Relaxed surfaces of Ba8SW7N24 (P1)

Miller indices refer to the conventional cell with roughly a = 9.5 Å, b = 9.7 Å, c = 9.7 Å, alpha = 72.7°, beta = 114.9°, gamma = 73.0°. A slab's termination, or an adsorbate's site, needn't be the most stable one. Unless it was free, the lattice is the bulk crystal's, which may come from another functional.

A (100) slab (16 Ba, 48 N, 2 S and 14 W atoms), relaxed in r2SCAN with the first 36 atoms held:
80
Lattice="9.5702 0 0 2.9404 9.1465 0 0 0 30.9696" pbc="T T F"
Ba 8.951 4.72 12.737
N 3.006 5.201 12.742
N 1.559 2.674 12.75
N 7.755 7.23 12.805
Ba 2.681 0.144 12.854
N 6.318 0.554 12.881
W 2.337 6.977 13.082
W 5.739 2.357 13.156
W 2.641 3.623 13.791
W 8.769 8.153 13.929
Ba 9.018 1.23 14.141
Ba 5.651 5.84 14.136
N 3.567 7.695 14.121
N 4.131 2.482 14.178
N 6.981 3.096 14.188
N 10.318 7.018 14.174
N 1.591 4.014 15.279
N 7.609 8.605 15.363
N 9.839 3.891 15.49
N 6.223 8.54 15.48
N 7.847 0.285 16.527
N 4.429 4.979 16.522
Ba 2.383 6.786 16.538
Ba 5.723 2.163 16.622
N 7.253 5.479 16.605
N 1.25 0.625 16.709
W 8.773 4.324 16.96
S 5.577 8.989 17.012
W 9.091 0.936 17.614
W 5.654 5.685 17.591
N 3.612 0.687 17.832
N 5.225 7.601 17.805
Ba 8.645 7.839 17.92
N 8.453 2.73 17.981
Ba 2.468 3.263 17.983
N 9.844 5.28 17.993
N 4.414 0.288 8.171
N 1.414 1.031 8.943
Ba 5.916 2.321 8.922
N 4.95 5.055 9.011
Ba 3.129 7.34 9.003
N 8.091 0.714 9.06
S 9.368 4.796 9.238
W 3.14 0.268 9.408
N 8.002 5.593 9.61
N 10.553 5.697 9.747
W 9.441 1.458 9.927
W 6.178 5.835 10.03
N 9.299 3.382 10.191
N 5.695 7.662 10.181
Ba 9.133 8.123 10.342
Ba 2.785 3.721 10.392
N 3.91 1.267 10.716
N 9.485 0.308 11.495
N 6.122 4.808 11.638
N 11.908 8.209 11.645
N 5.692 3.541 11.685
N 5.606 4.528 19.094
N 11.957 8.929 19.062
N 5.165 3.252 19.201
N 11.384 7.753 19.371
N 7.582 6.619 20.12
Ba 8.531 4.163 20.285
Ba 5.167 9.021 20.404
N 5.695 0.298 20.491
W 5.253 2.122 20.724
N 1.96 4.702 20.685
W 11.466 6.647 20.907
N 3.482 2.22 21.42
W 8.266 7.743 21.37
N 10.18 2.22 21.558
N 3.333 7.305 21.699
N 6.485 2.854 21.775
Ba 5.526 5.699 21.835
W 2.014 3.249 21.87
N 10.006 7.151 22.011
Ba 8.095 0.61 22.153
N 6.933 7.787 22.548
N 2.141 3.565 23.869
N 2.195 3.814 24.972

A (100) slab (16 Ba, 48 N, 2 S and 14 W atoms), relaxed in r2SCAN with the first 29 atoms held:
80
Lattice="9.5702 0 0 2.9404 9.1465 0 0 0 29.9473" pbc="T T F"
W 5.739 2.357 12.124
W 2.641 3.623 12.759
W 8.769 8.153 12.897
Ba 9.018 1.23 13.108
N 4.131 2.482 13.145
Ba 5.651 5.84 13.104
N 10.318 7.018 13.142
N 3.567 7.695 13.088
N 6.981 3.096 13.156
N 1.591 4.014 14.247
N 7.609 8.605 14.331
N 6.223 8.54 14.447
N 9.839 3.891 14.457
N 7.847 0.285 15.495
N 4.429 4.979 15.49
Ba 2.383 6.786 15.506
Ba 5.723 2.163 15.59
N 7.253 5.479 15.573
N 1.25 0.625 15.677
W 8.773 4.324 15.928
S 5.577 8.989 15.98
W 9.091 0.936 16.582
W 5.654 5.685 16.558
N 3.612 0.687 16.799
N 5.225 7.601 16.772
N 8.453 2.73 16.949
Ba 8.645 7.839 16.887
Ba 2.468 3.263 16.951
N 9.844 5.28 16.96
Ba 6.485 2.793 7.751
N 8.233 0.69 7.937
N 1.534 1.446 7.99
N 4.972 5.222 7.958
Ba 3.036 7.267 8.058
S 9.322 4.803 8.193
N 4.589 1.051 8.331
W 2.966 0.314 8.399
N 7.977 5.701 8.467
W 9.453 1.481 8.942
N 10.518 5.568 8.857
W 6.182 5.935 9.047
N 8.949 3.331 9.148
Ba 2.947 3.671 9.311
N 5.707 7.792 9.262
Ba 9.16 8.252 9.378
N 9.483 0.295 10.457
N 6.12 4.752 10.499
N 5.656 3.48 10.611
N 11.902 8.177 10.594
Ba 8.915 4.718 11.508
N 1.561 2.682 11.715
N 3.021 5.198 11.712
Ba 2.612 0.144 11.838
N 6.294 0.554 11.829
N 7.743 7.228 11.79
W 2.345 6.969 12.046
N 11.971 8.896 17.967
N 5.667 4.572 18.075
N 11.438 7.685 18.24
N 5.226 3.316 18.361
Ba 5.293 8.998 19.171
Ba 8.629 4.104 19.308
N 1.384 2.352 19.444
N 5.127 0.348 19.54
W 5.424 2.16 19.863
N 7.571 6.55 19.892
W 11.566 6.963 20.019
N 2.18 5.111 20.12
N 6.953 2.485 20.727
Ba 5.076 5.444 20.738
N 3.493 7.644 20.714
W 8.324 7.923 20.704
W 2.199 3.258 20.752
N 3.997 2.877 21.013
N 10.179 7.782 21.067
Ba 8.815 0.8 21.722
N 6.813 8.456 21.875
N 10.482 3.383 22.228
N 5.949 8.736 22.58
N 9.607 3.284 22.994

A (-111) slab (16 Ba, 48 N, 2 S and 14 W atoms), relaxed in r2SCAN with the first 32 atoms held:
80
Lattice="10.4713 0 0 -0.0715 11.2964 0 0 0 26.8549" pbc="T T F"
N 0.138 8.771 11.408
N 0.135 2.933 11.707
N 5.323 5.235 11.729
W 9.982 1.102 11.843
W 9.931 6.964 11.824
N 5.231 10.893 11.783
W 4.662 7.029 11.852
W 4.709 1.421 12.04
N 8.236 1.294 12.101
N 8.187 7.1 12.107
N 2.921 6.885 12.173
N 2.956 1.258 12.253
Ba 7.862 4.059 12.615
Ba 2.505 9.818 12.572
Ba 7.77 9.762 12.551
Ba 2.616 4.176 12.663
N 0.065 0.153 13.328
N 0.047 6.003 13.338
N 5.307 7.966 13.327
N 5.278 2.471 13.517
N 9.878 5.248 14.272
N 4.668 8.639 14.301
N 9.849 10.741 14.289
N 4.557 3.228 14.438
Ba 7.406 1.257 14.996
Ba 2.185 1.363 14.997
Ba 2.167 6.95 14.985
Ba 7.459 6.858 14.995
N 6.964 4.097 15.314
N 1.744 4.085 15.42
N 1.802 9.654 15.419
N 7.039 9.775 15.431
N 0.198 6.426 6.72
N 9.622 6.557 6.999
N 10.128 2.846 8.828
N 4.916 5.27 8.766
N 0.873 9.144 8.867
N 4.346 10.881 8.913
Ba 2.604 6.65 9.128
Ba 2.474 1.51 9.189
Ba 7.731 1.49 9.17
Ba 7.351 6.852 9.301
N 7.109 9.978 9.666
N 7.267 4.09 9.94
N 1.989 4.155 9.894
W 0.202 3.975 10.1
W 5.476 4.222 10.108
S 0.28 9.651 10.118
W 5.34 9.962 10.079
N 10.038 5.898 10.286
N 4.84 8.079 10.275
N -0.056 11.152 10.34
N 4.875 2.387 10.443
N 4.701 0.135 15.607
N 9.92 2.332 15.725
W -0.007 4.163 15.69
S 5.522 3.966 15.786
W 5.288 9.616 15.763
W 0.075 9.768 15.781
N 4.729 5.351 16.025
N 10.058 7.943 16.137
N 5.38 2.953 16.987
N 5.037 8.306 17.22
W 4.691 1.073 17.267
N 10.054 5.16 17.327
W 9.873 1.333 17.405
N -0.017 10.764 17.395
W 4.24 6.577 17.503
N 2.926 1.244 17.604
W 0.269 6.914 17.642
N 8.093 1.177 17.666
N 2.274 6.81 17.692
Ba 7.699 9.86 18.298
Ba 2.273 3.727 18.353
Ba 7.835 3.766 18.388
Ba 2.535 9.963 18.374
N 5.213 11.148 18.434
N 10.424 2.452 18.678
N 4.857 5.785 18.905
N 10.031 7.64 19.047

A (001) slab (16 Ba, 48 N, 2 S and 14 W atoms), relaxed in r2SCAN with the first 37 atoms held:
80
Lattice="9.5348 0 0 2.9502 9.1041 0 0 0 31.1613" pbc="T T F"
W 4.326 1.055 12.184
N 5.644 6.323 12.243
N 2.517 1.549 12.414
N 8.75 1.82 12.395
N 7.634 8.372 12.816
N 9.427 4.57 12.859
N 5.158 2.078 13.354
N 1.862 2.252 13.377
N 11.433 6.643 13.452
W 9.61 2.83 13.572
W 6.371 7.153 13.632
Ba 7.191 0.174 13.916
Ba 3.952 4.629 13.995
N 4.88 8.15 14.353
N 6.619 4.397 14.804
N 6.919 5.757 14.795
N 8.651 2.689 15.292
Ba 3.414 1.405 15.608
Ba 9.673 5.953 15.554
S 7.405 3.463 16.019
W 3.982 7.833 16.012
N 2.205 4.016 16.055
N 11.705 8.325 16.14
N 8.395 8.62 16.124
N 6.329 2.354 16.508
N 4.235 6.061 16.676
N 11.049 9.061 17.054
N 7.918 4.322 17.175
N 4.802 8.873 17.195
W 6.354 0.528 17.264
W 2.874 4.936 17.419
Ba 6.838 6.891 17.747
Ba 9.992 2.292 17.76
N 10.863 5.821 18.165
N 3.355 2.286 18.573
N 3.531 3.619 18.561
N 5.516 0.13 18.966
Ba 3.992 1.843 7.984
N 8.731 8.955 8.341
W 7.689 3.423 8.36
S 4.256 8.265 8.376
N 2.586 4.126 8.487
N 5.911 3.86 8.594
N 8.143 1.705 8.932
N 2.008 0.245 9.189
N 3.723 7.062 9.176
N 8.553 4.516 9.42
N 5.228 4.583 9.444
W 6.669 0.614 9.641
W 3.457 5.15 9.602
Ba 7.556 6.985 10.022
Ba 0.967 2.686 10.176
N 5.167 1.516 10.52
N 10.244 8.371 10.771
N 10.159 7.063 10.94
N 2.693 4.785 11.315
Ba 6.729 3.723 11.783
Ba 3.627 8.39 11.818
W 10.754 5.744 12.087
Ba 3.145 7.99 19.334
Ba 6.402 3.613 19.401
W 3.94 0.968 19.786
W 10.117 5.533 19.896
N 5.032 5.944 19.965
N 8.336 6.04 20.086
N 8.73 1.181 20.17
N 10.237 3.703 20.39
N 5.625 8.815 20.509
N 4.68 1.906 21.089
N 11.063 6.499 21.068
N 7.68 6.469 21.212
W 5.838 6.989 21.201
W 9.363 2.341 21.412
Ba 9.623 9.019 21.397
Ba 3.419 4.441 21.573
N 7.941 2.948 22.296
N 1.26 1.867 22.817
N 5.324 6.305 22.808
Ba 7.503 5.182 23.47
N 1.949 1.526 23.655
